Relaxed structures: Fm-3m NaCl(100) on R-3m NaLuS2(10-14)

2 cells of NaCl(100) on 1 of NaLuS2(10-14), with [011] along [1-210]; the film is strained by +0.8% and −1.5% in the plane and +0.4% along its normal. The learned potential PET-MAD placed the film on the substrate, for up to three pairs of terminations. DFT then relaxed up to 6 Å on each side of the interface, with the rest of the substrate held and the rest of the film rigid, and the same atoms of each slab alone.

The interface (14 Cl, 7 Lu, 21 Na and 14 S atoms), relaxed in r2SCAN+rVV10:
56
Lattice="3.8648 0 0 0 7.9165 0 0 0 50.4" pbc="T T F"
S 1.936 6.633 7.062
Na 0.004 4.527 7.179
S 1.935 2.329 7.29
Lu 0.002 0.44 7.39
Na 1.932 6.378 9.943
S 0.001 0.579 9.96
Lu 1.933 2.466 9.963
S 0.001 4.301 10.059
Na 0 0.369 12.746
S 1.932 2.478 12.658
Lu 0 4.328 12.746
S 1.932 6.177 12.834
S 0 4.365 15.422
Na 1.932 2.256 15.51
Lu 1.932 6.214 15.51
S 0 0.148 15.599
S 1.932 6.252 18.187
Lu 0 0.185 18.275
Na 0 4.143 18.275
S 1.932 2.034 18.363
S 0 0.222 20.947
Lu 1.933 2.056 21.046
Na 1.933 6.029 21.042
S 0.001 3.903 21.105
S 1.934 2.145 23.733
Lu 0.002 4.035 23.731
S 1.934 5.799 23.849
Na 0.002 7.888 23.807
Na 1.938 1.907 26.545
Cl 0.004 3.915 26.509
Na 1.938 5.974 26.584
Cl 0.006 7.914 26.651
Cl 1.947 1.977 29.365
Na 0.015 3.935 29.377
Cl 1.947 5.901 29.367
Na 0.014 7.903 29.384
Na 1.96 1.955 32.163
Cl 0.027 3.934 32.163
Na 1.96 5.914 32.163
Cl 0.027 7.893 32.163
Cl 1.96 1.955 34.949
Na 0.027 3.934 34.949
Cl 1.96 5.914 34.949
Na 0.027 7.893 34.949
Na 1.96 1.955 37.735
Cl 0.027 3.934 37.735
Na 1.96 5.914 37.735
Cl 0.027 7.893 37.735
Cl 1.963 1.954 40.508
Na 0.038 3.939 40.539
Cl 1.963 5.913 40.508
Na 0.038 7.897 40.539
Na 1.963 1.954 43.251
Na 1.963 5.912 43.251
Cl 0.03 3.932 43.359
Cl 0.03 7.89 43.359

The strained slab of Fm-3m NaCl(100) alone (14 Cl and 14 Na atoms), relaxed in r2SCAN+rVV10:
28
Lattice="3.8648 0 0 0 7.9165 0 0 0 30.24" pbc="T T F"
Cl 0.044 3.931 6.715
Cl 0.033 7.892 6.713
Na 1.971 1.954 6.819
Na 1.973 5.916 6.823
Na 0.033 3.929 9.52
Na 0.031 7.893 9.523
Cl 1.964 1.955 9.559
Cl 1.964 5.915 9.56
Na 1.958 1.958 12.331
Cl 0.026 3.937 12.331
Na 1.958 5.916 12.331
Cl 0.026 7.896 12.331
Cl 1.958 1.958 15.117
Na 0.026 3.937 15.117
Cl 1.958 5.916 15.117
Na 0.026 7.896 15.117
Na 1.958 1.958 17.903
Cl 0.026 3.937 17.903
Na 1.958 5.916 17.903
Cl 0.026 7.896 17.903
Cl 1.962 1.957 20.676
Na 0.037 3.942 20.707
Cl 1.962 5.916 20.676
Na 0.037 7.9 20.707
Na 1.962 1.957 23.419
Na 1.962 5.915 23.419
Cl 0.029 3.934 23.527
Cl 0.029 7.893 23.527
